Relaxed structures: amorphous Ga40Zn32Zr28 oxide

A learned potential made each cell by melting and quenching, and DFT then relaxed it at 0 K.

A cell of the glass, with its volume free (Ga16O59Zn13Zr11), relaxed in r2SCAN+rVV10:
99
Lattice="10.5694 0 0 0 10.5694 0 0 0 10.5694" pbc="T T T"
O 4.418 4.406 0.039
O 7.876 0.523 0.225
Zn 0.832 1.345 0.41
Zr 6.277 4.884 0.409
O 6.022 8.982 0.428
Zn 3.894 9.078 0.397
O 9.013 8.54 0.742
Ga 6.207 0.165 0.95
O 4.558 0.992 0.861
Ga 10.315 7.176 0.933
Zr 2.477 4.339 1.025
O 7.395 3.327 1.206
Ga 7.51 7.553 1.273
O 9.773 2.02 1.39
O 0.835 5.608 1.494
O 8.857 6.08 1.639
Zr 9.827 4.256 2.01
O 1.568 0.553 2.079
Ga 3.305 1.426 2.149
O 3.821 3.235 2.292
O 6.069 5.436 2.305
O 0.755 8.013 2.284
O 3.527 9.057 2.267
O 1.117 3.295 2.497
O 3.167 5.707 2.598
O 6.468 0.599 2.803
Zn 7.38 2.276 2.802
O 7.045 8.066 2.946
Ga 1.842 9.361 2.997
Ga 1.564 6.52 3.152
Zr 10.455 1.365 3.304
Zr 4.68 4.662 3.535
O 9.01 0.009 3.56
O 8.977 3.096 3.57
Ga 7.331 9.7 3.75
Zn 4.42 8.159 3.779
O 3.445 1.134 3.942
O 6.167 3.061 4.207
O 0.574 5.319 4.228
Zn 1.816 3.673 4.346
O 2.373 7.805 4.344
O 0.957 10.18 4.443
Zn 7.219 7.075 4.64
O 5.506 9.609 4.557
Zr 5.221 0.95 4.827
O 5.218 6.514 4.76
O 0.681 2.194 5.038
Ga 7.614 3.866 5.142
O 3.543 3.967 5.111
O 8.274 5.611 5.104
Zn 9.823 9.373 5.156
O 7.814 8.847 5.429
Zn 2.126 0.77 5.574
O 10.313 7.635 5.965
Zr 10.197 5.319 6.058
Ga 1.734 7.741 6.101
O 9.115 3.502 6.164
O 3.891 0.458 6.297
O 9.258 0.201 6.456
O 6.516 1.034 6.555
Ga 4.864 6.806 6.569
O 6.445 3.939 6.747
Zr 10.152 1.91 6.943
Zn 4.34 3.842 6.856
O 1.425 6.006 6.923
O 3.476 7.957 6.883
Ga 7.622 9.889 7.012
O 1.41 1.175 7.465
O 6.384 7.011 7.594
O 4.069 5.529 7.694
Ga 6.894 2.485 7.838
O 0.41 3.738 7.837
Zn 7.384 5.423 7.938
O 9.311 5.936 7.91
O 1.251 8.457 7.889
Ga 10.041 7.748 7.988
Zr 4.627 0.415 8.134
O 3.867 2.495 8.142
O 6.098 9.548 8.156
O 8.625 1.925 8.351
O 8.683 8.95 8.417
Zn 2.044 2.935 8.524
Zr 2.668 6.689 8.576
Zn 1.529 10.196 8.642
O 5.992 1.625 9.241
Ga 0.067 5.079 9.161
Ga 5.926 7.975 9.214
O 7.283 4 9.3
O 3.32 10.212 9.401
O 1.981 5.026 9.631
O 0.232 6.962 9.689
O 4.109 7.552 9.7
O 0.012 0.161 9.763
Ga 9.013 9.835 10.034
Zn 4.412 2.514 10.108
Zr 8.479 2.46 10.295
O 6.887 6.698 10.28
O 9.895 4.008 10.481
O 2.283 2.508 10.565

A cell of the glass, with its volume free (Ga16O59Zn13Zr11), relaxed in r2SCAN+rVV10:
99
Lattice="10.6342 0 0 0 10.6342 0 0 0 10.6342" pbc="T T T"
Ga 2.083 2.11 0.042
O 3.382 0.696 0.138
O 0.727 6.189 0.222
O 1.673 8.798 0.156
O 5.641 9.467 0.165
O 8.455 0.449 0.3
Ga 7.883 2.24 0.297
Zn 5.59 5.409 0.349
O 9.125 8.249 0.771
O 1.441 3.784 0.945
Zr 5.13 0.796 1.176
O 9.43 3.028 1.232
O 8.908 5.451 1.174
Zr 2.441 5.701 1.194
Ga 2.315 10.092 1.246
Zn 0.381 7.834 1.392
O 1.326 1.072 1.489
Ga 7.799 6.928 1.51
O 6.762 2.805 1.678
Zn 5.235 8.478 1.943
Zr 8.354 10.016 2.04
O 6.386 5.694 2.124
O 3.845 4.536 2.219
O 3.938 7.133 2.376
O 3.934 9.971 2.359
O 6.616 0.262 2.514
Zr 0.156 2.347 2.569
Zr 8.034 4.244 2.574
O 7.095 8.307 2.617
O 4.195 1.802 2.79
O 1.331 6.464 2.826
O 1.47 9.086 2.795
O 9.729 0.615 3.01
Ga 3.144 3.229 3.312
O 9.501 8.763 3.37
Zn 6.139 2.103 3.662
O 1.397 3.487 3.669
Ga 2.613 7.706 3.665
O 9.446 3.427 3.849
Zr 4.943 5.556 3.75
O 8.676 5.946 3.823
Ga 0.253 9.998 3.898
Ga 3.438 0.125 4.048
Zn 0.177 5.228 4.025
O 6.521 4.09 4.084
O 1.647 0.711 4.449
Zr 8.198 7.78 4.542
O 4.063 3.845 4.81
O 3.437 6.435 4.803
O 3.214 9.072 4.923
O 6.28 6.769 5.008
O 7.353 1.632 5.097
O 4.565 1.002 5.257
Zn 7.412 5.192 5.437
Zn 8.821 2.802 5.63
O 7.427 9.422 5.742
O 10.447 9.884 5.709
O 0.518 5.832 5.753
Ga 4.06 2.648 6.176
Zn 2.295 5.876 6.237
Zr 6.382 0.517 6.395
O 8.822 7.405 6.394
Zr 1.065 0.768 6.55
Zn 6.082 7.936 6.55
O 10.238 2.182 6.743
O 8.374 4.393 6.77
Ga 3.406 9.012 6.789
O 2.381 2.359 6.857
Zr 9.138 9.37 7.234
O 5.136 9.55 7.158
Zn 9.974 5.843 7.253
O 5.398 2.25 7.386
O 3.379 4.771 7.479
O 2.227 10.145 7.609
O 2.717 7.508 7.682
O 7.902 0.591 7.769
O 10.428 0.066 8.22
Ga 2.015 3.595 8.234
O 5.475 7.023 8.168
Ga 9.746 1.766 8.503
Zn 7.591 4.536 8.512
O 0.662 4.793 8.505
Ga 3.83 6.23 8.512
O 10.253 8.121 8.476
O 7.652 8.763 8.786
Zn 1.375 8.839 8.902
Ga 5.067 2.794 9.109
O 9.008 5.777 9.117
O 0.714 2.419 9.416
O 8.658 2.988 9.395
O 5.993 4.311 9.479
Ga 5.998 8.153 9.52
Zn 7.22 10.59 9.496
O 3.308 3.09 9.587
Ga 8.915 7.539 9.643
O 6.088 1.529 10.09
Zr 10.34 4.519 10.323
O 3.81 6.132 10.353
O 6.893 6.921 10.525

A cell of the glass, with its volume free (Ga16O61Zn13Zr12), relaxed in r2SCAN+rVV10:
102
Lattice="10.7811 0 0 0 10.7811 0 0 0 10.7811" pbc="T T T"
O 7.264 0.415 0.069
O 9.648 8.338 0.254
O 2.8 3.588 0.599
Ga 4.574 3.878 0.747
Zr 9.315 4.466 0.847
O 2.931 10.409 0.959
O 10.014 0.239 1.17
O 5.204 2.202 1.234
O 7.904 2.993 1.167
O 0.283 3.233 1.407
O 0.968 7.754 1.39
Ga 5.404 6.963 1.668
Ga 2.523 6.879 1.841
Zn 7.477 10.636 1.811
O 4.776 5.215 1.971
Zr 10.293 9.035 2
Ga 10.625 1.623 2.18
Zn 2.122 3.626 2.454
O 3.981 7.794 2.602
Ga 2.515 10.768 2.65
O 9.319 4.914 2.785
O 1.707 5.527 2.839
O 8.36 9.298 2.768
O 1.538 1.565 2.929
O 6.805 6.726 2.853
Ga 4.941 1.734 3.014
Zn 7.648 2.575 3.073
O 6.642 0.82 3.219
O 1.062 9.747 3.298
O 9.394 1.876 3.528
Zn 5.986 5.024 3.53
O 4.057 0.177 3.633
O 10.029 7.591 3.555
O 3.538 2.998 3.682
Zr 0.005 5.656 3.92
O 5.996 3.14 4.019
Zr 7.994 7.815 4.061
Zn 4.269 8.77 4.334
O 6.278 8.904 4.71
Zn 1.874 2.211 4.793
Zn 6.614 0.114 4.978
O 0.496 3.759 4.992
Ga 1.012 9.892 5.136
Ga 4.463 3.348 5.33
O 8.816 6.19 5.314
Zr 9.805 2.343 5.44
O 5.989 5.49 5.44
O 2.813 9.544 5.495
O 0.451 0.822 5.593
O 0.799 6.467 5.631
O 8.18 3.506 5.834
O 3.356 4.818 5.944
O 8.001 1.009 6.119
O 3.281 1.978 6.127
O 8.377 8.654 6.087
O 4.498 7.765 6.277
Ga 3.6 0.185 6.433
Ga 7.59 5.236 6.353
O 0.288 8.971 6.524
Ga 4.628 5.992 6.616
O 5.404 10.597 6.632
Zr 9.985 7.283 6.739
Zr 6.264 8.593 6.84
O 5.423 3.152 6.949
Zr 1.593 5.128 7.041
Ga 7.123 2.476 7.141
Zn 8.727 10.333 7.149
O 10.386 2.388 7.47
O 10.367 5.149 7.49
O 7.021 6.758 7.579
Zn 2.09 8.676 7.581
O 2.177 0.008 7.693
Ga 0.538 0.849 8.081
O 7.742 4.342 8.104
O 1.844 6.768 8.142
Zn 3.923 2.671 8.171
Ga 9.506 3.803 8.374
O 2.253 3.731 8.451
O 4.629 5.892 8.47
O 7.224 9.493 8.461
O 9.84 7.524 8.665
O 9.811 10.689 8.682
O 7.267 1.801 8.851
O 4.03 8.968 8.882
Zn 6.062 0.166 8.988
O 4.362 1.068 9.184
Zr 6.611 5.661 9.376
Zn 8.741 8.93 9.505
Ga 3.954 7.263 9.568
O 1.433 9.053 9.565
O 1.327 1.36 9.755
Zr 2.845 10.539 9.821
O 9.759 2.972 9.999
O 5.746 3.89 10.091
Zr 0.607 7.319 10.121
Zn 9.16 0.998 10.203
Zr 1.221 3.374 10.216
O 0.196 5.226 10.421
O 5.599 7.113 10.634
Ga 6.671 2.259 10.697
O 8.073 5.686 10.663
O 2.735 6.634 10.776

A cell of the glass, with its volume free (Ga16O59Zn13Zr11), relaxed in r2SCAN+rVV10:
99
Lattice="10.5691 0 0 0 10.5691 0 0 0 10.5691" pbc="T T T"
Ga 3.392 7.849 0.223
O 8.909 10.244 0.197
O 7.449 7.812 0.421
O 0.894 10.51 0.446
O 6.057 10.467 0.422
O 3.362 9.782 0.542
O 10.083 7.745 0.678
O 2.993 1.934 0.868
O 9.858 5.247 0.947
Zn 0.447 3.628 1.17
O 4.598 6.941 1.303
Zn 5.798 5.357 1.383
Ga 8.709 8.762 1.423
O 1.924 7.824 1.575
Zn 9.863 0.618 1.652
O 4.232 4.127 1.829
O 1.819 5.015 1.796
O 10.036 2.392 2.107
Zr 0.416 6.514 2.154
Zr 2.088 9.797 2.177
Zn 4.219 2.171 2.317
O 7.408 4.957 2.31
Ga 6.433 10.488 2.284
O 6.041 1.676 2.537
Zn 8.634 3.515 2.728
O 8.161 9.992 2.739
O 0.185 9.813 2.936
Zn 4.582 7.542 3.144
O 9.118 7.528 3.104
Ga 3.101 4.82 3.18
O 3.018 0.852 3.397
O 5.439 9.532 3.508
O 9.775 4.971 3.646
Ga 7.989 6.068 3.685
O 3.016 8.767 3.776
O 1.121 6.59 4.118
O 6.277 6.912 4.117
Ga 9.499 9.126 4.184
Ga 6.351 2.275 4.29
O 8.158 2.315 4.264
O 5.26 3.702 4.274
O 3.868 6.025 4.315
O 1.952 3.871 4.364
Zn 1.883 2.009 4.569
Zr 4.072 10.375 4.945
Zn 6.506 8.568 5.033
Ga 1.863 7.939 5.074
Zr 0.415 4.974 5.211
O 7.568 5.186 5.3
O 0.296 1.176 5.379
O 5.609 1.083 5.468
Zr 5.501 5.242 5.476
O 0.287 8.931 5.578
O 8.245 9.056 5.57
Ga 9.205 1.941 5.694
O 2.659 9.354 6.094
O 2.92 1.268 6.164
O 9.789 3.571 6.375
O 9.802 6.27 6.383
O 5.165 9.184 6.403
O 4.177 3.92 6.678
O 2.245 6.949 6.733
Zr 1.128 0.009 6.842
Ga 8.513 4.916 6.916
Zn 6.58 0.107 6.99
O 8.356 1.045 7.02
Zn 9.317 8.238 6.989
O 4.719 6.516 7.071
Ga 4.076 2.189 7.338
O 1.329 4.67 7.405
Ga 3.152 5.245 7.441
O 6.764 4.536 7.56
Zr 3.641 8.349 7.658
Zn 0.715 6.533 7.973
O 5.319 1.077 8.214
O 10.41 9.659 8.161
O 0.316 1.581 8.44
Ga 0.261 3.486 8.447
O 2.65 10.144 8.353
O 7.47 9.645 8.516
O 9.672 7.25 8.743
O 9.152 4.489 8.807
Zn 5.508 6.108 8.843
Zr 9.002 0.499 8.92
O 3.044 2.443 8.867
Ga 7.079 3.768 9.229
O 3.701 5.346 9.248
O 2.191 7.698 9.305
O 4.944 8.109 9.325
O 7.748 2.065 9.632
Zr 2.361 0.766 9.922
Ga 5.954 1.433 9.923
Zn 0.527 8.722 9.857
Ga 6.483 8.973 9.914
O 1.223 3.764 10.027
O 5.404 3.179 10.137
O 6.847 5.452 10.092
Zr 8.792 6.243 10.226
Zr 3.249 3.824 10.482

A cell of the glass, with its volume free (Ga16O58Zn12Zr11), relaxed in r2SCAN+rVV10:
97
Lattice="10.7344 0 0 0 10.7344 0 0 0 10.7344" pbc="T T T"
O 4.125 3.621 0.002
Zn 0.219 0.751 0.075
O 6.83 4.34 0.13
Zn 1.474 7.016 0.121
O 7.137 9.951 0.063
O 1.504 4.824 0.193
O 7.742 7.298 0.222
Zr 5.921 8.225 0.197
O 4.809 0.948 0.568
Ga 3.375 10.335 0.591
O 9.336 4.797 0.762
Ga 5.221 4.921 0.787
O 10.557 7.443 0.964
O 2.389 8.617 1.036
Zn 9.005 8.703 0.999
Zn 8.141 3.245 1.133
O 4.943 6.677 1.266
O 8.112 1.35 1.362
O 0.166 2.206 1.417
O 10.266 10.204 1.465
Ga 4.387 2.445 1.574
Ga 1.27 3.692 1.639
O 5.006 9.304 1.726
Zr 6.687 0.022 2.025
Ga 9.998 6.019 1.966
O 2.483 0.194 2.158
Ga 1.115 9.54 2.236
O 5.315 3.944 2.391
O 2.785 2.954 2.54
Zr 3.667 7.796 2.54
O 7.738 9.055 2.488
O 0.447 4.828 2.844
O 2.766 6.033 2.821
Zr 9.689 1.192 2.876
O 5.477 1.473 3.034
O 8.413 3.266 3.164
O 9.796 6.774 3.648
O 1.697 8.32 3.577
Zn 3.869 4.631 3.703
O 7.913 0.622 3.825
Zr 2.011 1.39 3.833
O 0.482 10.676 3.763
Zr 6.598 2.871 4.005
Zn 8.702 8.353 4.017
O 0.156 2.33 4.168
Zn 9.803 4.045 4.207
O 4.594 7.913 4.237
Zr 1.211 6.374 4.284
O 5.348 4.189 4.917
O 2.828 10.643 4.972
O 2.67 5.187 5.208
O 10.037 9.116 5.329
O 2.753 2.407 5.538
O 7.458 8.891 5.528
Zr 1.246 9.468 5.532
Ga 7.413 0.197 5.595
O 0.116 4.877 5.585
O 7.97 4.793 5.723
O 7.011 2.085 5.813
Zr 5.326 8.549 5.885
O 5.599 10.596 5.88
O 1.485 7.509 5.987
Zn 4.066 0.948 6.157
Ga 6.191 4.99 6.321
Zr 1.848 3.943 6.438
O 5.955 6.76 6.66
Ga 8.907 8.868 6.813
O 8.779 0.169 6.917
Zr 9.348 5.16 7.134
O 3.769 8.859 7.109
O 0.924 0.11 7.194
O 9.69 7.201 7.248
Ga 7.322 2.537 7.592
O 9.144 2.952 7.62
Ga 10.123 1.296 7.745
Zn 0.861 7.034 7.747
O 6.019 3.834 7.781
O 3.868 1.4 8.095
O 2.974 4.3 8.091
O 0.492 5.061 8.076
Zn 6.929 7.165 8.294
O 7.764 8.912 8.338
Ga 2.12 0.893 8.438
O 1.022 2.442 8.4
O 8.039 5.595 8.607
Ga 3.739 8.109 8.749
O 6.833 1.193 8.763
Zn 4.498 3.381 8.835
O 2.117 7.372 9.119
Ga 7.988 10.545 9.22
Ga 1.527 4.113 9.271
O 5.255 7.135 9.343
O 9.684 0.517 9.396
Zn 5.129 0.579 9.363
O 4.397 9.507 9.872
O 2.011 0.32 10.164
Ga 8.095 5.593 10.405

A cell of the glass, with its volume free (Ga16O59Zn13Zr11), relaxed in r2SCAN+rVV10:
99
Lattice="10.6928 0 0 0 10.6928 0 0 0 10.6928" pbc="T T T"
Zn 8.932 1.737 0.009
O 8.117 6.22 0.003
O 9.32 3.597 0.114
O 1.145 4.111 0.079
O 7.192 1.15 0.519
O 10.43 0.712 0.634
O 4.832 2.799 0.58
O 1.814 6.564 0.63
O 9.946 8.452 0.555
Zr 3.549 10.145 0.58
O 5.137 5.58 0.66
O 2.408 1.103 0.918
Zr 7.96 8.012 0.85
Zn 8.471 4.809 1.299
Zn 0.833 8.042 1.52
Ga 4.544 7.143 1.613
O 3.05 4.019 1.673
Ga 6.689 0.226 2.04
Zr 1.271 4.991 2.007
O 6.241 7.817 1.995
O 8.141 9.849 2.007
O 4.834 0.06 2.129
O 3.27 8.537 2.138
Zr 0.818 1.188 2.323
Zr 5.062 4.027 2.251
O 7.155 3.889 2.428
O 9.955 5.344 2.487
O 0.713 3.084 2.629
O 0.655 9.745 2.977
Zn 8.127 2.482 3.193
O 4.53 5.882 3.154
O 1.12 7.109 3.211
O 8.861 7.813 3.316
Ga 9.453 9.667 3.299
O 9.627 1.234 3.42
O 6.741 1.15 3.649
Ga 2.272 8.586 3.74
O 2.357 1.397 3.795
Zn 6.863 7.764 3.791
O 4.58 2.842 3.858
Ga 10.116 6.571 3.852
Zr 4.334 0.694 4.089
O 2.003 4.77 4.114
Ga 1.808 3.005 4.574
O 6.059 9.509 4.646
Ga 3.426 5.794 4.65
O 3.088 9.923 4.845
O 8.959 10.046 5.047
O 3.076 7.5 5.114
Ga 7.118 0.277 5.34
Ga 9.875 1.257 5.327
O 0.136 2.858 5.448
O 6.633 6.96 5.536
O 10.251 6.111 5.592
Zn 4.834 3.016 5.806
O 5.267 0.969 5.936
O 8.183 1.705 6.004
O 2.782 2.783 6.306
Zn 10.111 4.37 6.251
O 3.995 5.13 6.299
O 0.756 8.463 6.287
Ga 6.164 8.556 6.255
O 6.442 3.795 6.467
O 0.18 0.344 6.573
Zn 5.916 5.605 6.642
Zr 2.767 8.892 6.678
Zr 9.702 9.356 6.959
O 7.524 9.574 7.031
Ga 0.507 6.757 7.172
Zn 1.644 1.359 7.324
Ga 2.762 4.277 7.49
O 4.807 8.777 7.473
O 2.875 10.611 7.616
Zr 7.68 2.822 7.725
O 0.994 4.939 7.665
Zn 4.78 0.291 7.806
O 8.989 4.512 7.894
O 9.638 7.439 7.956
O 2.174 7.371 8.131
O 6.567 1.126 8.422
O 6.207 6.228 8.521
O 9.357 2.059 8.705
Zn 8.317 6.233 8.753
O 9.596 10.069 8.843
O 1.591 2.496 8.894
Zn 7.634 10.288 8.924
O 3.762 4.199 9.074
Zn 5.539 7.973 9.143
Zr 10.546 3.629 9.227
O 6.578 3.502 9.389
Ga 5.442 4.924 9.667
O 4.53 0.464 9.872
Ga 2.391 7.551 9.922
O 7.006 8.877 10.038
Ga 5.895 1.841 10.102
Ga 10.635 9.895 10.317
O 1.727 9.313 10.418
O 4.128 8.109 10.465
Zr 2.815 2.955 10.612
